Relaxed structures: Pm-3m AuZn(100) on Fm-3m Cu(100)

5 cells of AuZn(100) on 8 of Cu(100), with [02-1] along [001]; the film is strained by +1.7% and +1.7% in the plane and −2.9% along its normal. The learned potential PET-MAD placed the film on the substrate, for up to three pairs of terminations. DFT then relaxed up to 6 Å on each side of the interface, with the rest of the substrate held and the rest of the film rigid, and the same atoms of each slab alone.

The interface (20 Au, 56 Cu and 20 Zn atoms), relaxed in r2SCAN+rVV10:
96
Lattice="5.0479 5.0479 0 -5.0479 5.0479 0 0 0 36" pbc="T T F"
Cu 0 2.523 6.534
Cu -2.524 5.047 6.534
Cu 0 5.047 6.534
Cu 2.524 5.047 6.534
Cu -2.524 7.571 6.534
Cu 0 7.571 6.534
Cu 2.524 7.571 6.534
Cu 0 10.095 6.534
Cu 1.261 1.261 8.252
Cu -1.263 3.784 8.252
Cu 1.261 3.784 8.252
Cu 3.785 3.785 8.252
Cu -1.263 6.308 8.252
Cu 1.261 6.308 8.252
Cu 3.785 6.308 8.252
Cu 1.261 8.832 8.252
Cu 0.001 0.001 10.03
Cu -2.523 2.525 10.03
Cu 0.001 2.525 10.03
Cu 2.525 2.525 10.03
Cu -2.523 5.049 10.03
Cu 0.001 5.049 10.03
Cu 2.525 5.049 10.03
Cu 0.001 7.573 10.03
Cu -1.262 1.262 11.783
Cu 1.262 1.262 11.783
Cu -3.786 3.786 11.783
Cu -1.262 3.786 11.783
Cu 1.262 3.786 11.783
Cu 3.786 3.786 11.783
Cu -1.262 6.31 11.783
Cu 1.262 6.31 11.783
Cu -0.004 2.528 13.537
Cu 2.516 5.05 13.532
Cu -2.516 5.051 13.535
Cu -0.008 5.062 13.544
Cu -2.514 7.577 13.537
Cu -0.007 7.559 13.548
Cu 2.516 7.565 13.536
Cu -0.001 10.092 13.53
Cu -1.271 3.806 15.291
Cu 1.264 3.807 15.287
Cu 3.781 3.781 15.315
Cu -3.759 6.307 15.268
Cu 1.239 6.306 15.347
Cu 3.766 6.292 15.279
Cu 1.253 8.825 15.288
Cu -1.268 6.324 15.37
Cu 0.012 2.484 16.934
Cu -2.522 2.554 17.045
Cu -5.026 5.042 17.026
Cu 2.457 2.605 17.14
Cu 2.548 5.047 17.089
Cu -2.546 5.051 17.091
Cu -0.008 4.986 17.153
Cu -0.035 7.609 17.155
Zn 1.342 6.338 18.797
Zn -1.485 6.36 18.838
Zn -1.048 3.264 18.897
Zn 3.959 4.186 19.038
Zn -3.495 3.874 19.13
Au 0.783 1.269 19.183
Au 1.444 3.924 19.588
Au 3.254 6.273 20.546
Au -0.013 7.493 20.712
Au -1.2 4.855 20.862
Zn -2.582 7.005 21.227
Zn 0.081 2.587 21.742
Zn -2.931 3.366 21.948
Zn 1.234 5.34 21.912
Zn 4.354 4.513 22.067
Au 2.247 3.396 23.434
Au -3.689 5.58 23.353
Au 3.272 6.475 23.494
Au 0.207 7.441 23.535
Au -0.772 4.439 23.563
Zn 0.237 2.43 24.954
Zn -2.792 3.439 24.954
Zn 4.275 4.449 24.954
Zn 1.246 5.459 24.954
Zn -1.782 6.468 24.954
Au 2.257 3.439 26.447
Au -0.772 4.449 26.447
Au -3.8 5.458 26.447
Au 3.267 6.468 26.447
Au 0.238 7.478 26.447
Zn 0.235 2.425 28.084
Zn -2.794 3.435 28.084
Zn 4.273 4.445 28.084
Zn 1.244 5.454 28.084
Zn -1.784 6.464 28.084
Au 2.252 3.431 29.435
Au -0.777 4.441 29.435
Au -3.806 5.45 29.435
Au 3.262 6.46 29.435
Au 0.233 7.469 29.435

The strained slab of Pm-3m AuZn(100) alone (20 Au and 20 Zn atoms), relaxed in r2SCAN+rVV10:
40
Lattice="5.0479 5.0479 0 -5.0479 5.0479 0 0 0 25.6" pbc="T T F"
Zn -0.316 8.505 7.531
Zn -1.655 6.401 7.942
Zn 0.416 2.428 8.144
Au 3.662 5.728 8.123
Zn -2.707 2.795 8.187
Zn 1.131 5.434 8.173
Au -3.731 5.111 8.744
Au 2.475 3.432 9.291
Au -0.912 4.304 9.327
Au 0.198 7.297 9.797
Zn 4.333 4.754 10.583
Zn 0.279 2.393 10.818
Zn -2.088 6.309 10.76
Zn -2.832 3.456 10.93
Zn 1.331 5.286 10.919
Au 2.295 3.377 12.427
Au -0.802 4.452 12.415
Au -3.922 5.44 12.428
Au 3.256 6.458 12.362
Au 0.185 7.488 12.548
Zn 0.194 2.42 13.932
Zn -2.835 3.43 13.932
Zn 4.232 4.44 13.932
Zn 1.203 5.449 13.932
Zn -1.825 6.459 13.932
Au 2.215 3.43 15.426
Au -0.814 4.439 15.426
Au -3.843 5.449 15.426
Au 3.224 6.459 15.426
Au 0.195 7.468 15.426
Zn 0.192 2.416 17.062
Zn -2.837 3.426 17.062
Zn 4.23 4.435 17.062
Zn 1.202 5.445 17.062
Zn -1.827 6.454 17.062
Au 2.209 3.422 18.413
Au -0.819 4.431 18.413
Au -3.848 5.441 18.413
Au 3.219 6.45 18.413
Au 0.19 7.46 18.413

The interface (20 Au, 56 Cu and 20 Zn atoms), relaxed in r2SCAN+rVV10:
96
Lattice="5.0479 5.0479 0 -5.0479 5.0479 0 0 0 36" pbc="T T F"
Cu 0 2.523 6.52
Cu -2.524 5.047 6.52
Cu 0 5.047 6.52
Cu 2.524 5.047 6.52
Cu -2.524 7.571 6.52
Cu 0 7.571 6.52
Cu 2.524 7.571 6.52
Cu 0 10.095 6.52
Cu 1.261 1.261 8.238
Cu -1.263 3.784 8.238
Cu 1.261 3.784 8.238
Cu 3.785 3.785 8.238
Cu -1.263 6.308 8.238
Cu 1.261 6.308 8.238
Cu 3.785 6.308 8.238
Cu 1.261 8.832 8.238
Cu 0.001 0.001 10.016
Cu -2.523 2.525 10.016
Cu 0.001 2.525 10.016
Cu 2.525 2.525 10.016
Cu -2.523 5.049 10.016
Cu 0.001 5.049 10.016
Cu 2.525 5.049 10.016
Cu 0.001 7.573 10.016
Cu -1.262 1.262 11.77
Cu 1.262 1.262 11.77
Cu -3.786 3.786 11.77
Cu -1.262 3.786 11.77
Cu 1.262 3.786 11.77
Cu 3.786 3.786 11.77
Cu -1.262 6.31 11.77
Cu 1.262 6.31 11.77
Cu -0.001 0.003 13.525
Cu -2.538 2.537 13.525
Cu -0.006 2.518 13.52
Cu -2.534 5.045 13.528
Cu -0.016 5.042 13.523
Cu 2.523 5.054 13.534
Cu -2.521 7.562 13.53
Cu -0.016 7.582 13.519
Cu 1.241 3.759 15.241
Cu -1.252 1.286 15.276
Cu -3.807 3.812 15.339
Cu -1.304 3.784 15.314
Cu -3.788 6.279 15.331
Cu -1.287 6.287 15.309
Cu 1.214 6.353 15.252
Cu -1.241 8.836 15.298
Cu 2.462 5.119 16.884
Cu -0.011 2.515 17.033
Cu 2.519 2.553 17.008
Cu 0.025 4.983 16.995
Cu -0.049 7.536 17.1
Cu 2.46 7.579 17.063
Cu -2.512 5.047 17.218
Cu 5.015 5.061 17.154
Au 3.223 4.088 18.992
Au 1.345 1.576 19.079
Au -0.77 6.007 19.14
Au -1.29 2.987 19.238
Zn 1.811 6.221 19.239
Au 0.975 8.7 19.207
Zn 0.828 3.926 20.324
Zn -0.542 0.691 20.59
Zn -2.405 4.877 20.811
Zn -1.399 7.702 20.988
Au 1.411 1.837 22.015
Au 2.562 4.86 22.017
Au -0.194 5.71 22.022
Au -1.427 2.763 22.07
Au 0.678 8.776 22.088
Zn -2.393 4.847 23.538
Zn -0.444 0.7 23.551
Zn 0.608 3.777 23.606
Zn 1.645 6.809 23.565
Zn -1.425 7.783 23.571
Au 1.617 1.752 25.089
Au -1.411 2.761 25.089
Au 2.627 4.78 25.089
Au -0.402 5.79 25.089
Au 0.608 8.819 25.089
Zn -0.401 0.743 26.554
Zn 0.609 3.771 26.554
Zn -2.42 4.781 26.554
Zn 1.618 6.8 26.554
Zn -1.411 7.81 26.554
Au 1.617 1.75 28.152
Au -1.412 2.76 28.152
Au 2.627 4.779 28.152
Au -0.402 5.789 28.152
Au 0.608 8.817 28.152
Zn -0.403 0.742 29.427
Zn 0.607 3.771 29.427
Zn -2.422 4.78 29.427
Zn 1.617 6.8 29.427
Zn -1.412 7.809 29.427

The strained slab of Pm-3m AuZn(100) alone (20 Au and 20 Zn atoms), relaxed in r2SCAN+rVV10:
40
Lattice="5.0479 5.0479 0 -5.0479 5.0479 0 0 0 24" pbc="T T F"
Au 3.086 4.084 6.697
Zn 1.814 6.291 6.82
Au -0.791 6.093 7.024
Au 1.423 1.781 7.141
Au -1.348 2.962 7.143
Au 0.769 8.599 7.161
Zn 0.734 4.144 8.079
Zn -0.595 0.661 8.302
Zn -2.497 4.835 8.566
Zn -1.497 7.819 8.819
Au 2.439 4.942 9.862
Au -1.478 2.671 9.983
Au -0.326 5.763 9.967
Au 0.627 8.812 10.024
Au 1.403 1.79 10.061
Zn -2.412 4.81 11.424
Zn -0.539 0.672 11.469
Zn 0.532 3.795 11.493
Zn 1.563 6.826 11.51
Zn -1.496 7.828 11.451
Au 1.548 1.756 13.016
Au -1.481 2.765 13.016
Au 2.558 4.784 13.016
Au -0.471 5.794 13.016
Au 0.539 8.823 13.016
Zn -0.47 0.747 14.48
Zn 0.54 3.776 14.48
Zn -2.489 4.785 14.48
Zn 1.549 6.804 14.48
Zn -1.48 7.814 14.48
Au 1.548 1.754 16.078
Au -1.481 2.764 16.078
Au 2.558 4.783 16.078
Au -0.471 5.793 16.078
Au 0.539 8.821 16.078
Zn -0.472 0.746 17.353
Zn 0.538 3.775 17.353
Zn -2.491 4.785 17.353
Zn 1.548 6.804 17.353
Zn -1.481 7.813 17.353
